Relaxed structures from a DFT study of the reaction GeH4(g) + Cl* → H* + GeH3Cl(g) (exchange with a surface group; the two bonds swap partners) at a surface Si atom on Cl-covered Si(001)-2×1, with one P atom just under the site

They can include metastable forms and reference structures, such as a clean host or a free molecule. Learned potentials proposed many of the starting structures, and made any amorphous part.

A slab (Cl16GeH36PSi111, net moment 1 μB), relaxed in r2SCAN+rVV10 with the first 64 atoms held:
165
Lattice="15.3748 0 0 0 15.3748 0 0 0 27.5" pbc="T T F"
H 1.922 0.789 6
H 5.766 0.789 6
H 9.609 0.789 6
H 13.453 0.789 6
H 1.922 3.055 6
H 5.766 3.055 6
H 9.609 3.055 6
H 13.453 3.055 6
H 1.922 4.633 6
H 5.766 4.633 6
H 9.609 4.633 6
H 13.453 4.633 6
H 1.922 6.899 6
H 5.766 6.899 6
H 9.609 6.899 6
H 13.453 6.899 6
H 1.922 8.476 6
H 5.766 8.476 6
H 9.609 8.476 6
H 13.453 8.476 6
H 1.922 10.742 6
H 5.766 10.742 6
H 9.609 10.742 6
H 13.453 10.742 6
H 1.922 12.32 6
H 5.766 12.32 6
H 9.609 12.32 6
H 13.453 12.32 6
H 1.922 14.586 6
H 5.766 14.586 6
H 9.609 14.586 6
H 13.453 14.586 6
Si 1.922 1.922 6.968
Si 5.766 1.922 6.968
Si 9.609 1.922 6.968
Si 13.453 1.922 6.968
Si 1.922 5.766 6.968
Si 5.766 5.766 6.968
Si 9.609 5.766 6.968
Si 13.453 5.766 6.968
Si 1.922 9.609 6.968
Si 5.766 9.609 6.968
Si 9.609 9.609 6.968
Si 13.453 9.609 6.968
Si 1.922 13.453 6.968
Si 5.766 13.453 6.968
Si 9.609 13.453 6.968
Si 13.453 13.453 6.968
Si 0 1.922 8.327
Si 3.844 1.922 8.327
Si 7.687 1.922 8.327
Si 11.531 1.922 8.327
Si 0 5.766 8.327
Si 3.844 5.766 8.327
Si 7.687 5.766 8.327
Si 11.531 5.766 8.327
Si 0 9.609 8.327
Si 3.844 9.609 8.327
Si 7.687 9.609 8.327
Si 11.531 9.609 8.327
Si 0 13.453 8.327
Si 3.844 13.453 8.327
Si 7.687 13.453 8.327
Si 11.531 13.453 8.327
Si 7.657 -0.001 9.682
Si 15.34 0 9.685
Si 3.875 3.847 9.685
Si 7.662 3.843 9.676
Si 11.561 3.847 9.685
Si 15.349 3.845 9.685
Si 3.875 7.683 9.685
Si 7.662 7.688 9.675
Si 11.561 7.684 9.685
Si 15.348 7.686 9.685
Si 3.869 11.533 9.681
Si 7.657 11.533 9.682
Si 11.561 11.533 9.682
Si 15.34 11.531 9.685
Si 3.869 15.373 9.681
Si 11.56 15.372 9.682
Si 1.918 -0.001 10.962
Si 1.928 3.843 10.968
Si 9.602 3.823 10.964
Si 1.928 7.688 10.968
Si 9.602 7.708 10.964
Si 1.919 11.532 10.962
Si 9.609 11.548 10.958
Si 9.609 15.359 10.959
Si 5.779 3.83 11.111
Si 13.454 3.841 11.115
Si 5.779 7.7 11.111
Si 13.454 7.691 11.115
Si 5.76 11.542 11.107
Si 13.449 11.533 11.12
Si 5.76 15.364 11.108
Si 13.448 15.373 11.12
Si 9.637 5.765 12.244
Si 1.92 1.919 12.285
Si 9.611 1.901 12.261
Si 1.958 5.765 12.289
Si 1.92 9.612 12.285
Si 9.613 9.631 12.259
Si 1.917 13.453 12.285
Si 9.603 13.453 12.285
Si 5.751 1.908 12.497
Si 13.446 1.923 12.515
Si 5.788 5.765 12.486
Si 13.464 5.766 12.499
Si 5.75 9.623 12.496
Si 13.446 9.608 12.515
Si 5.765 13.453 12.514
Si 13.443 13.453 12.517
Si 7.773 1.897 13.71
P 7.83 5.764 13.668
Si 7.773 9.636 13.705
Si 0.09 1.92 13.763
Si 3.749 1.917 13.766
Si 11.421 1.914 13.754
Si 0.109 5.765 13.757
Si 3.789 5.765 13.8
Si 11.444 5.766 13.757
Si 0.09 9.61 13.763
Si 3.748 9.615 13.766
Si 11.42 9.617 13.754
Si 0.086 13.453 13.764
Si 3.749 13.452 13.761
Si 7.778 13.454 13.764
Si 11.426 13.453 13.765
Si 8.399 3.831 14.842
Si 8.397 7.7 14.833
Si 10.798 3.844 14.929
Si 10.795 7.687 14.929
Si 0.709 -0.001 14.976
Si 8.398 0.007 14.957
Si 10.806 0 14.963
Si 0.714 3.843 14.971
Si 3.136 3.835 14.986
Si 0.715 7.688 14.971
Si 3.136 7.696 14.987
Si 0.709 11.532 14.976
Si 3.128 11.536 14.978
Si 8.395 11.525 14.955
Si 10.803 11.531 14.963
Si 3.128 15.37 14.977
Cl 7.552 3.989 16.703
Cl 7.542 7.545 16.692
Cl 0.007 0.002 16.911
Cl 7.673 0.041 16.886
Cl 11.517 0.01 16.897
Cl 3.802 3.826 16.934
Cl 15.372 3.849 16.901
Cl 11.419 3.861 16.892
Cl 3.804 7.708 16.934
Cl 11.404 7.672 16.896
Cl 15.369 7.681 16.9
Cl 0.007 11.527 16.911
Cl 3.828 11.535 16.913
Cl 7.663 11.485 16.88
Cl 11.511 11.52 16.898
Cl 3.829 15.371 16.912
H 9.677 9.773 19.09
H 7.291 9.244 19.525
H 9.025 7.491 19.816
Ge 8.723 8.974 19.963
H 8.888 9.382 21.418

A slab (Cl15H33PSi111, net moment 1 μB), relaxed in r2SCAN+rVV10 with the first 64 atoms held:
160
Lattice="15.3748 0 0 0 15.3748 0 0 0 27.5" pbc="T T F"
H 1.922 0.789 6
H 5.766 0.789 6
H 9.609 0.789 6
H 13.453 0.789 6
H 1.922 3.055 6
H 5.766 3.055 6
H 9.609 3.055 6
H 13.453 3.055 6
H 1.922 4.633 6
H 5.766 4.633 6
H 9.609 4.633 6
H 13.453 4.633 6
H 1.922 6.899 6
H 5.766 6.899 6
H 9.609 6.899 6
H 13.453 6.899 6
H 1.922 8.476 6
H 5.766 8.476 6
H 9.609 8.476 6
H 13.453 8.476 6
H 1.922 10.742 6
H 5.766 10.742 6
H 9.609 10.742 6
H 13.453 10.742 6
H 1.922 12.32 6
H 5.766 12.32 6
H 9.609 12.32 6
H 13.453 12.32 6
H 1.922 14.586 6
H 5.766 14.586 6
H 9.609 14.586 6
H 13.453 14.586 6
Si 1.922 1.922 6.968
Si 5.766 1.922 6.968
Si 9.609 1.922 6.968
Si 13.453 1.922 6.968
Si 1.922 5.766 6.968
Si 5.766 5.766 6.968
Si 9.609 5.766 6.968
Si 13.453 5.766 6.968
Si 1.922 9.609 6.968
Si 5.766 9.609 6.968
Si 9.609 9.609 6.968
Si 13.453 9.609 6.968
Si 1.922 13.453 6.968
Si 5.766 13.453 6.968
Si 9.609 13.453 6.968
Si 13.453 13.453 6.968
Si 0 1.922 8.327
Si 3.844 1.922 8.327
Si 7.687 1.922 8.327
Si 11.531 1.922 8.327
Si 0 5.766 8.327
Si 3.844 5.766 8.327
Si 7.687 5.766 8.327
Si 11.531 5.766 8.327
Si 0 9.609 8.327
Si 3.844 9.609 8.327
Si 7.687 9.609 8.327
Si 11.531 9.609 8.327
Si 0 13.453 8.327
Si 3.844 13.453 8.327
Si 7.687 13.453 8.327
Si 11.531 13.453 8.327
Si 7.656 -0.001 9.683
Si 15.339 0 9.685
Si 3.875 3.847 9.684
Si 7.662 3.842 9.673
Si 11.564 3.846 9.684
Si 15.348 3.845 9.685
Si 3.874 7.684 9.684
Si 7.662 7.689 9.674
Si 11.564 7.685 9.683
Si 15.349 7.687 9.684
Si 3.871 11.532 9.683
Si 7.657 11.533 9.682
Si 11.559 11.533 9.684
Si 15.339 11.531 9.686
Si 3.869 15.373 9.682
Si 11.556 15.373 9.685
Si 1.927 3.843 10.967
Si 9.604 3.822 10.959
Si 1.927 7.688 10.966
Si 9.605 7.712 10.958
Si 1.918 11.533 10.962
Si 9.607 11.545 10.961
Si 1.918 15.373 10.962
Si 9.605 15.361 10.965
Si 5.781 3.827 11.107
Si 13.455 3.842 11.116
Si 5.779 7.701 11.108
Si 13.455 7.691 11.114
Si 5.764 11.54 11.11
Si 13.448 11.531 11.122
Si 5.761 15.363 11.11
Si 13.447 15.373 11.119
Si 9.645 5.765 12.227
Si 1.919 1.919 12.284
Si 9.605 1.907 12.267
Si 1.956 5.765 12.286
Si 1.918 9.612 12.283
Si 9.605 9.63 12.262
Si 1.916 13.452 12.284
Si 9.598 13.451 12.289
Si 5.751 1.908 12.499
Si 13.445 1.922 12.514
Si 5.791 5.764 12.475
Si 13.465 5.769 12.5
Si 5.759 9.62 12.501
Si 13.444 9.605 12.518
Si 5.766 13.452 12.516
Si 13.442 13.453 12.517
P 7.839 5.767 13.644
Si 7.768 1.905 13.724
Si 7.778 9.612 13.726
Si 0.089 1.92 13.762
Si 3.747 1.916 13.764
Si 11.42 1.915 13.753
Si 0.111 5.767 13.76
Si 3.792 5.763 13.788
Si 11.441 5.77 13.752
Si 0.09 9.608 13.766
Si 3.75 9.616 13.757
Si 11.414 9.613 13.753
Si 7.775 13.448 13.775
Si 0.085 13.452 13.762
Si 3.748 13.452 13.76
Si 11.425 13.453 13.764
Si 8.401 3.854 14.833
Si 10.799 3.847 14.922
Si 8.382 7.666 14.869
Si 10.782 7.686 14.933
Si 8.397 0.008 14.962
Si 10.806 0 14.964
Si 0.716 3.842 14.97
Si 3.138 3.836 14.981
Si 0.725 7.687 14.976
Si 3.15 7.694 14.975
Si 0.709 11.532 14.974
Si 3.127 11.534 14.974
Si 8.398 11.512 14.958
Si 10.805 11.529 14.961
Si 0.708 15.373 14.975
Si 3.126 15.37 14.976
H 7.758 7.451 16.201
Cl 7.563 4.124 16.692
Cl 0.007 0 16.911
Cl 11.521 0.012 16.896
Cl 7.679 0.051 16.894
Cl 0.004 3.847 16.902
Cl 3.807 3.834 16.929
Cl 11.421 3.866 16.886
Cl 0.022 7.681 16.911
Cl 3.865 7.703 16.909
Cl 11.449 7.672 16.886
Cl 0.012 11.53 16.911
Cl 3.829 11.532 16.91
Cl 7.677 11.454 16.892
Cl 11.522 11.52 16.894
Cl 3.828 15.372 16.911
